Relaxed structures from a DFT study of one CO2 molecule in amorphous SiOCN with 11% H (modelled as Si40O40N18C10H14)

They can include metastable forms, forms that only their symmetry keeps from distorting, and reference structures, such as a clean host or a free molecule. Many lattices were held, and may come from another functional. Learned potentials proposed many of the starting structures, and made any amorphous part.

A cell of the film with one added CO2 (11 C, 14 H, 18 N, 42 O and 40 Si atoms), relaxed in r2SCAN+rVV10:
125
Lattice="11.5978 0.2171 0.1081 0.2184 11.4868 0.0479 0.108 0.0469 11.7764" pbc="T T T"
Si 2.902 4.243 0.12
Si 4.712 10.026 0.09
Si 7.209 6.711 0.186
O 1.525 5.103 0.324
Si 4.404 6.952 0.308
O 4.795 1.899 0.623
N 8.329 5.522 0.709
O 11.515 2.347 0.879
Si 6.104 2.77 1.01
O 5.867 6.898 1.106
O 3.066 7.151 1.148
O 7.165 1.552 1.314
Si 7.132 11.426 1.524
O 3.212 3.707 1.623
Si 0.55 5.556 1.564
O 4.072 9.746 1.562
O 11.744 7.355 1.704
N 10.853 4.669 1.964
O 8.629 10.873 1.989
Si 9.182 5.099 2.125
O 5.811 3.825 2.238
Si 11.379 3.061 2.379
O 8.4 3.79 2.724
Si 2.79 6.866 2.709
O 10.809 9.404 2.771
O 6.162 11.223 2.82
Si 0.375 8.082 2.943
O 1.24 2.779 3.009
Si 2.434 3.907 3.027
C 1.617 5.501 3.038
O 8.142 8.592 3
Si 9.246 9.808 3.048
Si 3.533 9.51 3.109
O 9.249 6.315 3.188
O 4.256 6.415 3.224
N 2.112 8.426 3.16
O 4.663 1.933 3.273
H 2.539 0.38 3.361
O 10.368 2.446 3.51
H 5.874 9.19 3.469
Si 5.093 3.439 3.66
Si 4.887 0.446 3.811
C 3.428 11.157 3.902
Si 8.227 7.276 3.973
O 0.499 11.274 4.047
Si 8.892 2.979 4.056
C 5.035 8.828 4.069
N 3.599 4.042 4.275
H 8.028 0.643 4.442
N 6.845 6.344 4.382
Si 5.245 7.046 4.352
O 11.652 7.422 4.447
Si 0.79 5.75 4.638
O 9.375 10.317 4.615
H 3.112 11.049 4.946
C 8.146 1.574 4.992
N 6.158 3.576 4.992
H 5.1 9.356 5.031
C 11.56 0.415 5.15
N 8.758 4.257 5.248
O 5.553 0.721 5.281
O 11.397 4.776 5.266
O 8.841 7.905 5.327
Si 7.177 4.94 5.465
H 8.93 1.374 5.737
Si 6.499 1.994 5.743
Si 3.506 5.074 5.688
O 1.988 5.69 5.765
N 4.536 6.467 5.807
Si 9.383 9.321 5.915
O 11.259 0.8 6.214
Si 10.085 4.614 6.221
H 11.8 8.702 6.338
O 9.783 6.063 6.811
O 6.497 8.109 6.863
C 10.884 8.84 6.915
O 3.997 4.168 6.953
O 8.321 9.914 7.021
Si 5.538 6.811 7.145
C 6.71 5.352 7.301
N 6.112 2.331 7.386
O 10.162 3.463 7.394
Si 5.48 3.948 7.644
H 11.066 9.586 7.701
Si 10.325 7.256 7.776
Si 7.543 8.798 7.928
O 4.735 7.295 8.498
N 11.463 6.361 8.739
C 8.755 7.621 8.716
H 0.792 6.524 8.811
Si 6.658 1.639 8.879
Si 9.508 3.199 8.885
Si 7.819 5.959 8.851
O 8.081 2.437 9.02
O 5.123 4.131 9.205
O 7.371 11.624 9.191
H 11.558 2.12 9.267
N 6.597 9.242 9.311
C 9.046 4.823 9.672
H 9.771 10.604 9.688
N 10.711 2.3 9.802
Si 5.601 7.913 9.771
O 5.36 1.694 9.854
H 2.759 3.091 9.897
Si 10.619 5.745 10.119
C 6.605 6.364 10.259
Si 7.382 10.441 10.324
Si 9.217 8.233 10.48
C 9.247 10.08 10.492
Si 5.611 4.853 10.556
N 3.019 2.87 10.859
Si 4.208 1.571 10.996
O 11.347 4.57 10.977
O 10.364 7.146 10.967
H 2.938 11.206 11.018
N 4.683 8.455 11.104
N 3.935 11.386 11.116
Si 8.314 4.282 11.324
Si 10.852 3.036 11.352
N 6.676 3.765 11.416
N 4.235 5.41 11.4
H 9.622 10.445 11.456
O 8.107 8.144 11.711
O 9.296 3.097 11.843
N 6.528 10.674 11.874

A cell of the film with one added CO2 (11 C, 14 H, 18 N, 42 O and 40 Si atoms), relaxed in r2SCAN+rVV10:
125
Lattice="11.5815 -0.0167 -0.0418 -0.0167 11.3919 0.1708 -0.0417 0.1703 11.4235" pbc="T T T"
Si 0.809 3.091 0.307
Si 3.905 7.58 0.279
Si 6.078 5.609 0.439
O 5.458 7.096 0.461
N 6.771 2.421 0.745
Si 4.015 10.449 0.662
C 0.275 9.838 0.839
O 5.387 11.363 0.766
Si 5.281 1.576 0.962
Si 11.052 5.584 1.011
O 0.929 6.277 1.031
N 1.995 2.108 1.059
N 11.374 3.895 1.352
N 3.002 4.665 1.713
N 3.077 7.484 1.785
O 0.155 10.402 1.859
Si 7.24 3.537 2.036
O 8.843 3.643 1.954
N 6.426 5.071 2.016
Si 2.098 6.1 2.191
Si 2.87 2.975 2.312
H 9.284 6.441 2.322
N 10.304 6.413 2.304
N 3.694 10.14 2.309
H 6.188 8.21 2.42
H 11.049 1.055 2.539
Si 10.304 3.27 2.572
C 4.412 1.793 2.736
Si 3.803 8.5 2.923
N 10.528 1.677 3.163
C 5.519 7.839 3.21
Si 3.65 0.089 3.261
Si 6 6.004 3.425
O 6.93 2.97 3.512
O 1.958 3.176 3.65
O 10.468 4.269 3.835
Si 10.952 5.833 3.796
O 2.169 0.394 3.913
C 1.302 5.964 3.926
O 4.894 5.007 4.145
H 5.923 8.296 4.124
Si 5.739 2.175 4.264
N 2.856 8.471 4.316
H 7.908 7.183 4.354
O 6.435 0.743 4.597
H 8.113 5.437 4.596
C 7.387 6.255 4.608
Si 10.244 0.922 4.688
O 4.331 10.742 4.75
Si 1.722 4.311 4.81
O 8.948 11.312 4.889
O 10.212 6.473 5.076
Si 1.793 7.382 5.067
O -0.003 0.171 5.269
Si 1.597 0.137 5.423
Si 3.498 9.55 5.463
H 11.055 3.602 5.592
O 0.462 8.149 5.612
O 3.058 4.298 5.738
Si 4.636 4.544 5.698
Si 7.505 11.36 5.685
O 9.818 1.952 5.866
N 5.466 2.967 5.855
N 7.189 9.708 5.92
C 0.447 3.848 6.035
H 6.201 9.459 6.015
O 2.176 10.128 6.184
Si 10.739 7.461 6.264
O 4.572 8.729 6.344
H 0.864 2.907 6.43
Si 6.803 6.243 6.365
O 2.598 6.984 6.449
O 2.211 1.114 6.583
N 5.097 5.983 6.621
O 9.623 8.585 6.58
O 7.395 4.815 6.83
Si 4.077 7.313 7.073
Si 8.11 8.859 7.085
C 7.494 0.853 7.215
O 7.309 7.46 7.312
Si 9.227 1.708 7.362
Si 5.96 2.086 7.391
Si 0.303 4.79 7.597
C 11.084 6.426 7.734
O 4.575 1.324 7.814
O 8.982 3.18 7.898
Si 3.011 0.853 8.012
O 1.846 4.933 8.097
Si 7.791 4.185 8.237
H 10.107 6.271 8.204
O 10.499 1.188 8.348
H 0.118 6.989 8.505
O 8.215 9.731 8.469
O 11.371 3.658 8.673
N 4.087 7.969 8.65
O 3.206 10.691 8.696
O 3.907 3.851 8.814
Si 7.238 11.007 8.853
C 6.521 3.098 9.047
O 8.526 5.397 9.02
Si 2.31 3.754 9.088
O 5.751 10.315 9.058
C 1.954 1.886 9.195
Si 0.04 2.125 9.188
H 3.677 7.332 9.336
Si 4.288 9.582 9.28
Si 4.997 3.514 9.966
H 8.991 0.43 10.151
C 7.896 0.527 10.232
Si 7.524 2.356 10.559
Si 8.795 5.084 10.574
O 8.764 3.447 10.706
N 1.889 4.215 10.701
O 11.41 2.231 10.772
O 3.045 6.624 10.863
Si 2.702 1.657 10.979
N 4.315 2.258 10.985
N 4.89 4.833 11.03
N 4.036 9.296 11.007
O 10.154 5.798 11.06
O 7.517 5.78 11.238
O 0.334 9.444 11.247
H 7.595 11.36 11.304
Si 3.19 5.077 11.428
O 2.749 11.469 11.455

A cell of the film with one added CO2 (11 C, 14 H, 18 N, 42 O and 40 Si atoms), relaxed in r2SCAN+rVV10:
125
Lattice="11.5815 -0.0167 -0.0418 -0.0167 11.3919 0.1708 -0.0417 0.1703 11.4235" pbc="T T T"
Si 0.806 3.093 0.303
Si 3.908 7.578 0.28
Si 6.079 5.609 0.437
O 5.462 7.096 0.456
N 6.767 2.417 0.744
Si 4.006 10.446 0.662
O 5.38 11.361 0.763
Si 5.275 1.573 0.96
Si 11.054 5.584 1.007
O 0.93 6.277 1.023
N 1.987 2.106 1.057
N 11.374 3.897 1.354
N 2.998 4.663 1.709
N 3.084 7.477 1.785
Si 7.234 3.534 2.035
O 8.839 3.631 1.956
N 6.424 5.069 2.013
Si 2.097 6.102 2.186
Si 2.867 2.974 2.308
H 9.282 6.443 2.314
N 10.303 6.416 2.297
N 3.694 10.139 2.31
H 6.179 8.201 2.417
H 11.155 1.104 2.589
Si 10.303 3.274 2.572
C 4.406 1.791 2.735
O 8.613 9.034 2.72
C 9.7 9.452 2.809
Si 3.801 8.498 2.924
O 10.787 9.878 2.883
N 10.544 1.683 3.169
C 5.514 7.834 3.211
Si 3.644 0.087 3.258
Si 5.996 6.002 3.423
O 6.925 2.968 3.511
O 1.953 3.175 3.646
O 10.457 4.277 3.834
Si 10.951 5.836 3.79
O 2.156 0.387 3.907
C 1.299 5.965 3.922
O 4.891 4.999 4.141
H 5.931 8.295 4.117
Si 5.734 2.172 4.262
H 7.901 7.173 4.343
N 2.851 8.474 4.315
O 6.436 0.742 4.592
H 8.106 5.426 4.593
C 7.383 6.247 4.606
Si 10.249 0.931 4.695
Si 1.72 4.311 4.805
O 4.322 10.749 4.754
O 8.952 11.314 4.885
O 10.205 6.491 5.059
Si 1.792 7.384 5.065
O -0.002 0.193 5.295
Si 1.599 0.14 5.426
Si 3.493 9.551 5.463
H 11.052 3.599 5.584
O 0.461 8.15 5.613
O 3.054 4.297 5.735
Si 4.633 4.542 5.695
Si 7.503 11.361 5.684
O 9.799 1.961 5.863
N 5.462 2.964 5.855
N 7.19 9.709 5.915
C 0.444 3.845 6.027
H 6.202 9.456 5.997
O 2.171 10.128 6.186
Si 10.736 7.463 6.259
O 4.569 8.73 6.343
H 0.862 2.904 6.422
Si 6.8 6.239 6.361
O 2.596 6.984 6.447
O 2.226 1.117 6.578
N 5.094 5.982 6.616
O 9.621 8.59 6.57
O 7.391 4.812 6.831
Si 4.076 7.312 7.07
Si 8.106 8.858 7.081
C 7.491 0.852 7.214
O 7.31 7.457 7.308
Si 9.221 1.709 7.363
Si 5.958 2.086 7.392
Si 0.3 4.787 7.589
C 11.075 6.42 7.724
O 4.577 1.323 7.822
O 8.977 3.179 7.904
Si 3.014 0.852 8.013
O 1.842 4.932 8.092
Si 7.786 4.184 8.239
H 10.097 6.26 8.191
O 10.496 1.188 8.342
H 0.107 6.981 8.498
O 8.214 9.729 8.465
N 4.089 7.967 8.648
O 11.367 3.657 8.664
O 3.206 10.688 8.693
O 3.904 3.851 8.813
Si 7.237 11.005 8.852
C 6.517 3.097 9.047
O 8.524 5.397 9.019
Si 2.307 3.754 9.085
O 5.751 10.312 9.057
C 1.95 1.886 9.192
Si 0.036 2.125 9.185
H 3.69 7.325 9.336
Si 4.289 9.58 9.28
Si 4.993 3.513 9.966
H 8.988 0.423 10.163
C 7.892 0.525 10.232
Si 7.52 2.355 10.559
Si 8.794 5.083 10.572
O 8.759 3.446 10.707
N 1.886 4.217 10.698
O 11.402 2.244 10.766
O 3.047 6.624 10.861
Si 2.695 1.652 10.977
N 4.307 2.261 10.987
N 4.891 4.834 11.028
N 4.034 9.293 11.006
O 10.156 5.795 11.056
O 7.518 5.783 11.237
H 7.578 11.36 11.301
Si 3.19 5.077 11.426
O 2.749 11.467 11.447

A cell of the film with one added CO2 (11 C, 14 H, 18 N, 42 O and 40 Si atoms), relaxed in r2SCAN+rVV10:
125
Lattice="11.5815 -0.0167 -0.0418 -0.0167 11.3919 0.1708 -0.0417 0.1703 11.4235" pbc="T T T"
Si 0.804 3.099 0.309
Si 3.912 7.575 0.283
Si 6.082 5.604 0.445
O 5.465 7.092 0.467
N 6.764 2.418 0.749
Si 4.014 10.445 0.669
O 5.383 11.362 0.772
Si 5.274 1.574 0.967
Si 11.053 5.587 1.012
O 0.93 6.281 1.026
N 1.983 2.104 1.063
N 11.378 3.903 1.365
N 2.998 4.663 1.715
N 3.084 7.479 1.789
Si 7.237 3.528 2.043
O 8.841 3.615 1.964
N 6.429 5.066 2.022
Si 2.095 6.102 2.19
Si 2.864 2.974 2.313
N 10.301 6.418 2.298
H 9.282 6.462 2.311
N 3.696 10.138 2.317
H 6.187 8.209 2.426
H 11.233 1.146 2.626
Si 10.307 3.276 2.581
C 4.403 1.791 2.742
Si 3.803 8.497 2.928
N 10.564 1.686 3.18
C 5.519 7.836 3.216
Si 3.644 0.087 3.266
Si 6.001 6.001 3.429
O 6.923 2.965 3.519
O 1.95 3.172 3.65
O 10.451 4.285 3.84
Si 10.944 5.845 3.792
O 2.154 0.382 3.912
C 1.297 5.966 3.926
O 4.894 5.004 4.149
H 5.924 8.292 4.131
Si 5.731 2.172 4.27
N 2.853 8.471 4.321
H 7.907 7.179 4.359
O 6.425 0.74 4.603
H 8.112 5.433 4.602
C 7.386 6.252 4.614
Si 10.243 0.927 4.696
Si 1.717 4.311 4.807
O 4.32 10.748 4.761
O 8.942 11.325 4.883
O 10.202 6.495 5.065
Si 1.792 7.38 5.071
O -0.008 0.168 5.28
Si 1.593 0.132 5.431
Si 3.494 9.548 5.471
H 11.053 3.597 5.581
O 0.463 8.15 5.62
O 3.053 4.299 5.735
Si 4.632 4.543 5.701
Si 7.502 11.362 5.688
O 9.808 1.956 5.871
N 5.459 2.965 5.861
N 7.193 9.708 5.922
C 0.444 3.84 6.027
H 6.206 9.456 6.012
O 2.172 10.124 6.194
Si 10.737 7.461 6.265
O 4.572 8.728 6.348
H 0.861 2.898 6.42
Si 6.799 6.242 6.369
O 2.596 6.982 6.453
O 2.209 1.111 6.587
N 5.093 5.983 6.624
O 9.629 8.591 6.598
O 7.388 4.813 6.836
Si 4.075 7.312 7.078
Si 8.11 8.86 7.09
C 7.489 0.852 7.219
O 7.309 7.46 7.312
Si 9.219 1.709 7.368
Si 5.955 2.084 7.397
Si 0.298 4.779 7.589
C 11.075 6.41 7.724
O 4.57 1.321 7.821
O 8.973 3.18 7.906
Si 3.007 0.855 8.02
O 1.84 4.924 8.093
Si 7.782 4.183 8.244
H 10.096 6.252 8.191
O 10.491 1.187 8.345
H 0.109 6.966 8.499
O 8.213 9.729 8.476
O 11.366 3.65 8.663
N 4.08 7.97 8.654
O 3.195 10.691 8.709
O 3.9 3.847 8.821
Si 7.235 11.007 8.858
O 8.517 5.397 9.026
C 6.513 3.094 9.053
Si 2.301 3.751 9.093
O 5.746 10.313 9.055
C 1.945 1.882 9.203
Si 0.028 2.12 9.197
H 3.638 7.345 9.333
Si 4.285 9.58 9.285
Si 4.991 3.509 9.973
O 0.978 8.734 9.982
H 8.987 0.421 10.165
C 7.891 0.525 10.237
C 0.409 9.689 10.34
Si 7.519 2.352 10.565
Si 8.794 5.082 10.577
O 8.756 3.447 10.712
N 1.888 4.217 10.705
O 11.409 10.621 10.656
O 11.393 2.263 10.773
O 3.054 6.62 10.868
Si 2.69 1.648 10.985
N 4.303 2.256 10.994
N 4.894 4.828 11.038
N 4.043 9.293 11.014
O 10.158 5.794 11.057
O 7.523 5.784 11.25
H 7.586 11.359 11.308
Si 3.193 5.074 11.432
O 2.748 11.459 11.454

A cell of the film with one added CO2 (11 C, 14 H, 18 N, 42 O and 40 Si atoms), relaxed in r2SCAN+rVV10:
125
Lattice="11.5815 -0.0167 -0.0418 -0.0167 11.3919 0.1708 -0.0417 0.1703 11.4235" pbc="T T T"
Si 0.81 3.084 0.311
Si 3.916 7.576 0.282
Si 6.079 5.609 0.434
O 5.473 7.101 0.443
N 6.777 2.421 0.745
Si 4.015 10.446 0.665
O 5.389 11.361 0.766
Si 5.286 1.574 0.961
Si 11.056 5.581 1.012
O 0.93 6.283 1.036
N 2 2.103 1.059
N 11.373 3.893 1.35
O 10.576 10.527 1.483
N 2.998 4.66 1.714
N 3.105 7.469 1.792
O 8.836 3.701 1.933
Si 7.235 3.549 2.03
N 6.413 5.076 2.013
C 11.324 9.803 2.022
Si 2.104 6.103 2.193
Si 2.871 2.97 2.314
H 9.277 6.384 2.332
N 10.298 6.397 2.308
N 3.707 10.137 2.314
H 10.453 0.98 2.399
H 6.201 8.207 2.409
Si 10.282 3.287 2.563
O 0.483 9.104 2.608
C 4.421 1.793 2.737
Si 3.818 8.496 2.928
N 10.401 1.682 3.141
C 5.538 7.845 3.208
Si 3.665 0.087 3.261
Si 6.003 6.008 3.425
O 6.941 2.976 3.506
O 1.96 3.17 3.654
O 10.49 4.257 3.839
Si 10.964 5.828 3.797
O 2.174 0.386 3.896
C 1.311 5.963 3.929
O 4.896 5.012 4.146
H 5.95 8.306 4.116
Si 5.752 2.177 4.26
N 2.886 8.457 4.33
H 7.922 7.172 4.353
O 6.453 0.746 4.589
H 8.114 5.424 4.597
C 7.394 6.248 4.607
Si 10.227 0.941 4.689
Si 1.729 4.309 4.811
O 4.337 10.749 4.76
O 8.963 11.293 4.905
O 10.221 6.466 5.076
Si 1.805 7.381 5.07
O 0.002 0.209 5.242
Si 1.602 0.146 5.409
Si 3.504 9.553 5.47
H 11.063 3.6 5.6
O 0.471 8.145 5.617
O 3.064 4.295 5.74
Si 4.642 4.545 5.697
Si 7.509 11.355 5.688
O 9.813 1.963 5.872
N 5.475 2.968 5.852
N 7.19 9.704 5.919
C 0.456 3.847 6.039
H 6.203 9.457 6.022
O 2.169 10.131 6.169
Si 10.747 7.456 6.263
H 0.874 2.907 6.435
Si 6.809 6.241 6.364
O 4.574 8.741 6.365
O 2.602 6.984 6.459
O 2.219 1.114 6.576
N 5.102 5.985 6.62
O 9.628 8.581 6.575
O 7.4 4.814 6.833
Si 4.083 7.313 7.079
Si 8.115 8.857 7.082
C 7.497 0.85 7.216
O 7.316 7.458 7.311
Si 9.228 1.707 7.369
Si 5.964 2.086 7.391
Si 0.309 4.788 7.6
C 11.089 6.424 7.736
O 4.579 1.322 7.811
O 8.983 3.177 7.907
Si 3.016 0.851 8.008
O 1.851 4.932 8.102
Si 7.793 4.185 8.241
H 10.114 6.272 8.212
O 10.502 1.185 8.346
H 0.13 6.986 8.501
O 8.221 9.729 8.466
O 11.374 3.655 8.671
N 4.096 7.963 8.658
O 3.211 10.686 8.689
O 3.91 3.845 8.813
Si 7.244 11.004 8.856
C 6.523 3.097 9.048
O 8.531 5.396 9.024
Si 2.312 3.75 9.09
O 5.757 10.312 9.061
C 1.957 1.882 9.194
Si 0.043 2.122 9.19
H 3.695 7.322 9.346
Si 4.294 9.579 9.282
Si 4.998 3.511 9.967
H 8.995 0.421 10.169
C 7.899 0.524 10.235
Si 7.528 2.353 10.558
Si 8.802 5.078 10.577
O 8.772 3.44 10.703
N 1.89 4.211 10.703
O 11.41 2.233 10.772
O 3.047 6.623 10.868
Si 2.704 1.651 10.98
N 4.317 2.255 10.986
N 4.89 4.832 11.03
N 4.036 9.294 11.009
O 10.159 5.8 11.06
O 7.521 5.769 11.241
H 7.589 11.359 11.305
Si 3.19 5.074 11.431
O 2.751 11.464 11.455

A cell of the film with one added CO2 (11 C, 14 H, 18 N, 42 O and 40 Si atoms), relaxed in r2SCAN+rVV10:
125
Lattice="11.5815 -0.0167 -0.0418 -0.0167 11.3919 0.1708 -0.0417 0.1703 11.4235" pbc="T T T"
Si 0.797 3.099 0.234
Si 3.902 7.576 0.205
Si 6.071 5.606 0.364
O 5.457 7.096 0.38
Si 3.994 10.447 0.586
N 6.755 2.42 0.67
O 5.367 11.361 0.689
Si 5.265 1.573 0.886
Si 11.042 5.587 0.941
O 0.921 6.278 0.949
N 1.977 2.105 0.984
N 11.368 3.9 1.287
N 2.989 4.662 1.636
N 3.08 7.474 1.711
O 8.831 3.628 1.881
N 6.419 5.071 1.942
Si 7.227 3.533 1.962
Si 2.087 6.101 2.113
Si 2.857 2.973 2.235
N 10.293 6.412 2.231
H 9.274 6.462 2.244
N 3.682 10.138 2.235
H 6.18 8.211 2.34
H 11.128 1.1 2.5
Si 10.294 3.273 2.502
C 4.397 1.791 2.662
Si 3.795 8.498 2.846
N 10.533 1.68 3.097
C 5.514 7.842 3.133
Si 3.637 0.085 3.185
O 6.915 2.968 3.438
Si 5.994 6.006 3.351
O 1.945 3.171 3.573
Si 10.938 5.835 3.722
O 2.151 0.383 3.837
O 10.447 4.272 3.766
C 1.291 5.962 3.848
H 5.921 8.301 4.045
O 4.887 5.009 4.07
Si 5.724 2.174 4.19
N 2.849 8.466 4.24
H 7.9 7.185 4.284
O 6.419 0.743 4.524
H 8.103 5.439 4.528
C 7.378 6.258 4.537
Si 10.234 0.92 4.618
Si 1.712 4.31 4.73
O 4.319 10.742 4.675
O 8.932 11.318 4.812
O 10.202 6.475 5.003
Si 1.783 7.381 4.99
O -0.016 0.159 5.193
Si 1.584 0.126 5.352
Si 3.49 9.546 5.387
H 11.048 3.595 5.509
O 0.452 8.152 5.528
Si 4.626 4.545 5.622
Si 7.491 11.362 5.611
O 3.048 4.298 5.658
O 9.811 1.948 5.798
N 5.454 2.968 5.782
N 7.174 9.711 5.849
H 6.187 9.46 5.942
C 0.439 3.842 5.953
O 2.171 10.122 6.11
Si 10.733 7.467 6.187
H 0.858 2.902 6.349
Si 6.79 6.246 6.293
O 4.564 8.726 6.269
O 2.585 6.983 6.374
O 2.195 1.108 6.51
N 5.084 5.983 6.547
O 9.605 8.581 6.494
O 7.382 4.818 6.759
Si 4.064 7.311 6.998
Si 8.098 8.86 7.008
C 7.481 0.853 7.141
O 7.293 7.464 7.242
Si 9.211 1.707 7.29
Si 5.947 2.087 7.318
Si 0.291 4.786 7.511
O 4.561 1.324 7.739
C 11.079 6.423 7.652
O 8.966 3.179 7.823
Si 2.999 0.852 7.938
O 1.834 4.926 8.017
H 10.106 6.272 8.132
Si 7.778 4.186 8.165
O 10.483 1.186 8.278
H 0.129 6.978 8.412
O 8.223 9.736 8.392
O 0.219 9.585 8.503
O 11.352 3.659 8.586
N 4.076 7.968 8.575
O 3.2 10.691 8.626
O 3.894 3.847 8.741
Si 7.233 11.007 8.78
O 8.52 5.396 8.947
C 6.507 3.098 8.973
Si 2.296 3.752 9.013
O 5.749 10.305 8.979
C 1.935 1.883 9.122
Si 0.021 2.134 9.119
Si 4.283 9.579 9.205
H 3.669 7.329 9.261
C 11.449 9.963 9.503
Si 4.983 3.512 9.894
H 8.975 0.42 10.108
C 7.88 0.525 10.162
Si 7.51 2.353 10.486
Si 8.788 5.079 10.5
O 11.105 10.363 10.547
O 8.751 3.443 10.632
N 1.878 4.217 10.625
O 11.388 2.259 10.697
O 3.038 6.624 10.787
Si 2.682 1.651 10.905
N 4.295 2.259 10.914
N 4.024 9.293 10.931
N 4.882 4.833 10.956
O 10.147 5.795 10.986
O 7.51 5.777 11.164
H 7.561 11.361 11.229
Si 3.181 5.076 11.353
O 2.734 11.464 11.37

A cell of the film with one added CO2 (11 C, 14 H, 18 N, 42 O and 40 Si atoms), relaxed in r2SCAN+rVV10:
125
Lattice="11.5815 -0.0167 -0.0418 -0.0167 11.3919 0.1708 -0.0417 0.1703 11.4235" pbc="T T T"
Si 0.835 3.052 0.289
Si 3.898 7.588 0.313
Si 6.061 5.624 0.485
O 5.451 7.111 0.516
Si 4.058 10.438 0.683
N 6.819 2.426 0.775
O 5.432 11.355 0.799
Si 5.33 1.572 0.985
Si 11.068 5.592 1.019
O 0.949 6.264 1.046
N 2.034 2.1 1.063
N 11.354 3.881 1.258
N 3.015 4.656 1.722
N 3.069 7.487 1.816
O 8.818 3.838 1.926
Si 7.232 3.578 2.059
N 6.362 5.072 2.061
Si 2.114 6.085 2.209
Si 2.897 2.963 2.321
N 3.734 10.131 2.333
H 9.886 0.949 2.396
N 10.343 6.347 2.373
H 9.325 6.404 2.395
Si 10.258 3.285 2.452
H 6.131 8.215 2.536
C 4.472 1.802 2.748
N 10.201 1.689 3.02
Si 3.75 8.501 2.981
Si 3.71 0.1 3.256
C 5.453 7.821 3.308
O 6.991 2.974 3.535
Si 5.962 5.995 3.479
O 1.981 3.156 3.66
O 2.225 0.479 3.833
O 10.629 4.116 3.782
Si 11.014 5.709 3.821
C 1.341 5.917 3.944
O 4.877 4.966 4.184
H 5.844 8.259 4.236
Si 5.788 2.187 4.29
N 2.742 8.492 4.349
O 10.937 9.734 4.333
H 7.88 7.183 4.391
O 6.462 0.745 4.629
H 8.09 5.441 4.647
Si 10.192 1.195 4.663
C 7.362 6.256 4.655
Si 1.747 4.274 4.835
O 4.296 10.743 4.784
O 9.012 11.439 4.975
Si 1.778 7.311 5.114
O 0.129 0.849 5.197
O 10.241 6.181 5.152
Si 1.667 0.397 5.357
Si 3.372 9.601 5.485
C 10.928 9.918 5.49
H 11.058 3.648 5.665
Si 4.634 4.512 5.74
Si 7.548 11.405 5.737
O 3.067 4.22 5.778
O 0.417 7.886 5.797
O 9.681 2.174 5.852
N 5.515 2.967 5.894
H 6.223 9.52 5.902
N 7.22 9.747 5.931
C 0.468 3.856 6.077
O 2.017 10.279 6.081
Si 6.758 6.243 6.411
Si 10.655 7.176 6.366
O 4.449 8.779 6.374
O 2.427 1.22 6.543
H 0.855 2.897 6.453
O 2.619 6.929 6.469
N 5.069 5.958 6.643
O 9.404 8.172 6.564
O 10.91 10.17 6.633
O 7.432 4.856 6.891
Si 4.077 7.317 7.091
Si 8.022 8.803 7.114
C 7.541 0.881 7.259
Si 9.244 1.782 7.378
Si 6.022 2.103 7.436
O 7.064 7.517 7.374
Si 0.364 4.747 7.664
O 4.675 1.309 7.895
C 11.091 6.318 7.889
Si 3.107 0.853 8.012
O 9.022 3.22 8.018
O 1.914 4.908 8.115
O 10.547 1.203 8.282
Si 7.813 4.224 8.302
O 8.255 9.721 8.45
H 10.188 6.15 8.472
H 0.192 6.96 8.519
O 3.27 10.665 8.64
O 11.449 3.61 8.722
N 4.137 7.952 8.674
O 3.962 3.819 8.825
Si 7.293 11.008 8.877
C 6.563 3.114 9.09
Si 2.365 3.717 9.096
O 8.491 5.458 9.096
O 5.81 10.304 9.099
C 2.018 1.849 9.193
Si 0.102 2.066 9.186
Si 4.339 9.568 9.289
H 3.826 7.285 9.381
Si 5.035 3.514 9.999
H 9.054 0.448 10.17
C 7.959 0.539 10.255
Si 7.572 2.376 10.584
Si 8.788 5.127 10.643
O 8.798 3.485 10.75
N 1.926 4.186 10.699
O 11.463 2.149 10.769
O 3.053 6.626 10.89
Si 2.751 1.642 10.994
N 4.363 2.255 11.013
N 4.902 4.847 11.042
N 4.062 9.291 11.018
O 10.137 5.881 11.096
O 7.513 5.805 11.324
H 7.664 11.373 11.329
Si 3.2 5.073 11.439
O 2.807 11.459 11.459
